Relaxed structures from a DFT study of these cases:
- a single Co adatom on Cu(111)
- a 2-atom Co cluster on Cu(111)
- a 3-atom Co cluster on Cu(111)
- a 4-atom Co cluster on Cu(111)
- a 5-atom Co cluster on Cu(111)
- a 6-atom Co cluster on Cu(111)

They can include metastable forms and reference structures, such as a clean host or a free molecule. Learned potentials proposed many of the starting structures, and made any amorphous part.

A slab (Co6Cu64, net moment 12.1 μB), relaxed in r2SCAN+rVV10 with the first 32 atoms held:
70
Lattice="10.0709 0 0 5.0354 8.7217 0 0 0 24.7" pbc="T T F"
Cu 1.259 0.727 2
Cu 3.777 0.727 2
Cu 6.294 0.727 2
Cu 8.812 0.727 2
Cu 2.518 2.907 2
Cu 5.035 2.907 2
Cu 7.553 2.907 2
Cu 10.071 2.907 2
Cu 3.777 5.088 2
Cu 6.294 5.088 2
Cu 8.812 5.088 2
Cu 11.33 5.088 2
Cu 5.035 7.268 2
Cu 7.553 7.268 2
Cu 10.071 7.268 2
Cu 12.589 7.268 2
Cu 2.518 1.454 4.056
Cu 5.035 1.454 4.056
Cu 7.553 1.454 4.056
Cu 10.071 1.454 4.056
Cu 3.777 3.634 4.056
Cu 6.294 3.634 4.056
Cu 8.812 3.634 4.056
Cu 11.33 3.634 4.056
Cu 5.035 5.814 4.056
Cu 7.553 5.814 4.056
Cu 10.071 5.814 4.056
Cu 12.589 5.814 4.056
Cu 6.294 7.995 4.056
Cu 8.812 7.995 4.056
Cu 11.33 7.995 4.056
Cu 13.848 7.995 4.056
Cu 7.562 0.006 6.113
Cu 10.069 0.011 6.097
Cu 1.262 2.183 6.07
Cu 3.797 2.186 6.072
Cu 6.306 2.184 6.091
Cu 8.82 2.186 6.106
Cu 5.053 4.372 6.08
Cu 7.568 4.362 6.106
Cu 10.096 4.366 6.117
Cu 12.601 4.384 6.064
Cu 6.305 6.548 6.108
Cu 8.827 6.545 6.096
Cu 11.347 6.538 6.119
Cu 3.79 6.565 6.095
Cu 7.545 8.716 6.063
Cu 10.093 8.716 6.07
Cu 3.768 0.691 8.027
Cu 2.525 2.935 8.031
Cu 1.211 0.735 8.123
Cu 6.313 0.708 8.146
Cu 5.043 2.978 8.13
Cu 8.834 5.082 8.14
Cu 3.824 5.154 8.095
Cu 8.803 0.741 8.179
Cu 7.57 2.918 8.166
Cu 10.064 2.911 8.162
Cu 6.325 5.101 8.151
Cu 11.351 5.082 8.228
Cu 7.579 7.239 8.155
Cu 10.091 7.24 8.153
Cu 5.066 7.293 8.161
Cu 12.601 7.265 8.179
Co 4.894 0.007 10.122
Co 2.46 0.065 10.083
Co 3.731 2.07 10.056
Co 6.107 2.1 10.099
Co 1.386 2.254 10.13
Co 2.827 4.207 10.069

A slab (Co6Cu64, net moment 12.3 μB), relaxed in r2SCAN+rVV10 with the first 32 atoms held:
70
Lattice="10.0709 0 0 5.0354 8.7217 0 0 0 24.7" pbc="T T F"
Cu 1.259 0.727 2
Cu 3.777 0.727 2
Cu 6.294 0.727 2
Cu 8.812 0.727 2
Cu 2.518 2.907 2
Cu 5.035 2.907 2
Cu 7.553 2.907 2
Cu 10.071 2.907 2
Cu 3.777 5.088 2
Cu 6.294 5.088 2
Cu 8.812 5.088 2
Cu 11.33 5.088 2
Cu 5.035 7.268 2
Cu 7.553 7.268 2
Cu 10.071 7.268 2
Cu 12.589 7.268 2
Cu 2.518 1.454 4.056
Cu 5.035 1.454 4.056
Cu 7.553 1.454 4.056
Cu 10.071 1.454 4.056
Cu 3.777 3.634 4.056
Cu 6.294 3.634 4.056
Cu 8.812 3.634 4.056
Cu 11.33 3.634 4.056
Cu 5.035 5.814 4.056
Cu 7.553 5.814 4.056
Cu 10.071 5.814 4.056
Cu 12.589 5.814 4.056
Cu 6.294 7.995 4.056
Cu 8.812 7.995 4.056
Cu 11.33 7.995 4.056
Cu 13.848 7.995 4.056
Cu 2.515 0.003 6.097
Cu 5.03 0 6.095
Cu 1.259 2.176 6.096
Cu 3.77 2.177 6.073
Cu 6.3 2.175 6.065
Cu 8.826 2.164 6.075
Cu 2.515 4.357 6.094
Cu 5.034 4.37 6.065
Cu 7.556 4.363 6.075
Cu 10.067 4.357 6.112
Cu 8.808 6.54 6.113
Cu 11.332 6.543 6.122
Cu 13.848 6.547 6.098
Cu 6.288 6.561 6.077
Cu 12.593 8.719 6.098
Cu 15.103 8.719 6.104
Cu 5.036 2.91 8.045
Cu 1.248 0.72 8.137
Cu 6.294 0.681 8.113
Cu 2.49 2.884 8.149
Cu 7.62 2.905 8.065
Cu 3.735 5.111 8.112
Cu 6.327 5.145 8.069
Cu 3.745 0.717 8.157
Cu 8.823 0.719 8.178
Cu 10.079 2.896 8.151
Cu 8.813 5.088 8.162
Cu 11.327 5.078 8.156
Cu 5.035 7.279 8.18
Cu 7.548 7.281 8.152
Cu 10.062 7.271 8.156
Cu 12.599 7.275 8.18
Co 6.428 3.704 9.995
Co 5.025 1.512 10.086
Co 7.335 1.587 10.1
Co 3.804 3.592 10.079
Co 5.039 5.541 10.104
Co 5.294 3.088 11.729

A slab (Co6Cu64, net moment 12.5 μB), relaxed in r2SCAN+rVV10 with the first 32 atoms held:
70
Lattice="10.0709 0 0 5.0354 8.7217 0 0 0 24.7" pbc="T T F"
Cu 1.259 0.727 2
Cu 3.777 0.727 2
Cu 6.294 0.727 2
Cu 8.812 0.727 2
Cu 2.518 2.907 2
Cu 5.035 2.907 2
Cu 7.553 2.907 2
Cu 10.071 2.907 2
Cu 3.777 5.088 2
Cu 6.294 5.088 2
Cu 8.812 5.088 2
Cu 11.33 5.088 2
Cu 5.035 7.268 2
Cu 7.553 7.268 2
Cu 10.071 7.268 2
Cu 12.589 7.268 2
Cu 2.518 1.454 4.056
Cu 5.035 1.454 4.056
Cu 7.553 1.454 4.056
Cu 10.071 1.454 4.056
Cu 3.777 3.634 4.056
Cu 6.294 3.634 4.056
Cu 8.812 3.634 4.056
Cu 11.33 3.634 4.056
Cu 5.035 5.814 4.056
Cu 7.553 5.814 4.056
Cu 10.071 5.814 4.056
Cu 12.589 5.814 4.056
Cu 6.294 7.995 4.056
Cu 8.812 7.995 4.056
Cu 11.33 7.995 4.056
Cu 13.848 7.995 4.056
Cu 10.074 8.701 6.029
Cu 10.068 0.019 6.123
Cu 1.264 2.186 6.101
Cu 3.785 2.19 6.074
Cu 6.304 2.184 6.079
Cu 8.814 2.187 6.109
Cu 2.526 4.369 6.094
Cu 5.042 4.359 6.08
Cu 7.559 4.368 6.088
Cu 10.077 4.366 6.123
Cu 3.787 6.541 6.106
Cu 8.808 6.546 6.11
Cu 11.341 6.544 6.109
Cu 6.294 6.553 6.098
Cu 7.526 8.719 6.066
Cu 12.621 8.713 6.07
Cu 6.296 0.645 8.003
Cu 3.776 0.67 7.987
Cu 2.507 2.934 8.128
Cu 5.059 2.872 8.128
Cu 7.578 2.96 8.149
Cu 6.298 5.144 8.11
Cu 5.038 7.302 8.143
Cu 1.255 0.749 8.189
Cu 8.786 0.76 8.206
Cu 10.079 2.913 8.16
Cu 3.81 5.11 8.152
Cu 8.813 5.101 8.159
Cu 11.358 5.09 8.163
Cu 10.08 7.226 8.153
Cu 7.557 7.292 8.181
Cu 12.606 7.267 8.169
Co 2.959 1.466 10.033
Co 6.887 1.605 10.047
Co 4.974 0.151 10.06
Co 3.783 3.678 10.141
Co 6.148 3.825 10.125
Co 4.918 2.062 11.321

A slab (Co6Cu64, net moment 11.5 μB), relaxed in RPBE with the first 32 atoms held:
70
Lattice="10.3891 0 0 5.1946 8.9972 0 0 0 25.4805" pbc="T T F"
Cu 1.299 0.75 2.063
Cu 3.896 0.75 2.063
Cu 6.493 0.75 2.063
Cu 9.091 0.75 2.063
Cu 2.598 2.999 2.063
Cu 5.194 2.999 2.063
Cu 7.792 2.999 2.063
Cu 10.389 2.999 2.063
Cu 3.896 5.249 2.063
Cu 6.493 5.249 2.063
Cu 9.091 5.249 2.063
Cu 11.688 5.249 2.063
Cu 5.194 7.498 2.063
Cu 7.792 7.498 2.063
Cu 10.389 7.498 2.063
Cu 12.987 7.498 2.063
Cu 2.598 1.5 4.184
Cu 5.194 1.5 4.184
Cu 7.792 1.5 4.184
Cu 10.389 1.5 4.184
Cu 3.896 3.749 4.184
Cu 6.493 3.749 4.184
Cu 9.091 3.749 4.184
Cu 11.688 3.749 4.184
Cu 5.194 5.998 4.184
Cu 7.792 5.998 4.184
Cu 10.389 5.998 4.184
Cu 12.987 5.998 4.184
Cu 6.493 8.248 4.184
Cu 9.091 8.248 4.184
Cu 11.688 8.248 4.184
Cu 14.286 8.248 4.184
Cu 9.097 2.251 6.244
Cu 12.976 8.99 6.248
Cu 2.6 0.004 6.294
Cu 1.3 2.246 6.284
Cu 3.894 2.247 6.288
Cu 6.481 2.241 6.255
Cu 2.598 4.496 6.308
Cu 5.195 4.498 6.292
Cu 7.784 4.512 6.261
Cu 10.38 4.5 6.285
Cu 9.082 6.735 6.289
Cu 11.688 6.749 6.292
Cu 3.902 6.753 6.294
Cu 6.484 6.752 6.298
Cu 5.213 8.991 6.259
Cu 10.374 8.989 6.273
Cu 6.477 0.674 8.346
Cu 9.088 0.729 8.264
Cu 7.787 3.003 8.268
Cu 1.327 0.745 8.427
Cu 3.91 0.749 8.436
Cu 2.598 2.988 8.416
Cu 5.149 3.033 8.387
Cu 10.443 3.023 8.382
Cu 11.677 5.249 8.396
Cu 3.898 5.265 8.418
Cu 6.487 5.277 8.426
Cu 7.794 7.501 8.376
Cu 10.367 7.476 8.382
Cu 12.98 7.463 8.408
Cu 9.079 5.244 8.452
Cu 5.2 7.508 8.451
Co 10.196 1.458 10.348
Co 7.779 1.455 10.38
Co 5.495 1.629 10.382
Co 8.997 3.494 10.384
Co 6.649 3.619 10.357
Co 14.181 8.499 10.383

A slab (Co6Cu64, net moment 11.5 μB), relaxed in RPBE with the first 32 atoms held:
70
Lattice="10.3891 0 0 5.1946 8.9972 0 0 0 25.4805" pbc="T T F"
Cu 1.299 0.75 2.063
Cu 3.896 0.75 2.063
Cu 6.493 0.75 2.063
Cu 9.091 0.75 2.063
Cu 2.598 2.999 2.063
Cu 5.194 2.999 2.063
Cu 7.792 2.999 2.063
Cu 10.389 2.999 2.063
Cu 3.896 5.249 2.063
Cu 6.493 5.249 2.063
Cu 9.091 5.249 2.063
Cu 11.688 5.249 2.063
Cu 5.194 7.498 2.063
Cu 7.792 7.498 2.063
Cu 10.389 7.498 2.063
Cu 12.987 7.498 2.063
Cu 2.598 1.5 4.184
Cu 5.194 1.5 4.184
Cu 7.792 1.5 4.184
Cu 10.389 1.5 4.184
Cu 3.896 3.749 4.184
Cu 6.493 3.749 4.184
Cu 9.091 3.749 4.184
Cu 11.688 3.749 4.184
Cu 5.194 5.998 4.184
Cu 7.792 5.998 4.184
Cu 10.389 5.998 4.184
Cu 12.987 5.998 4.184
Cu 6.493 8.248 4.184
Cu 9.091 8.248 4.184
Cu 11.688 8.248 4.184
Cu 14.286 8.248 4.184
Cu 6.499 2.242 6.249
Cu 5.191 4.508 6.249
Cu 2.597 0.006 6.285
Cu 5.19 0.002 6.281
Cu 1.303 2.245 6.284
Cu 3.89 2.246 6.261
Cu 9.105 2.229 6.261
Cu 2.597 4.494 6.281
Cu 7.793 4.499 6.255
Cu 10.384 4.494 6.293
Cu 9.084 6.745 6.293
Cu 11.689 6.749 6.301
Cu 6.483 6.771 6.261
Cu 14.286 6.752 6.285
Cu 12.989 8.996 6.285
Cu 15.571 8.99 6.309
Cu 5.197 3 8.285
Cu 7.865 2.995 8.304
Cu 6.527 5.313 8.305
Cu 1.281 0.739 8.381
Cu 3.87 0.745 8.418
Cu 6.491 0.695 8.369
Cu 2.577 2.979 8.414
Cu 10.399 2.983 8.389
Cu 9.087 5.246 8.404
Cu 11.678 5.236 8.394
Cu 3.847 5.274 8.368
Cu 7.784 7.515 8.388
Cu 10.373 7.495 8.393
Cu 12.988 7.498 8.412
Cu 9.078 0.744 8.464
Cu 5.184 7.489 8.465
Co 6.66 3.843 10.267
Co 5.241 1.596 10.376
Co 7.492 1.711 10.407
Co 3.993 3.737 10.372
Co 5.225 5.625 10.409
Co 5.489 3.18 12.005
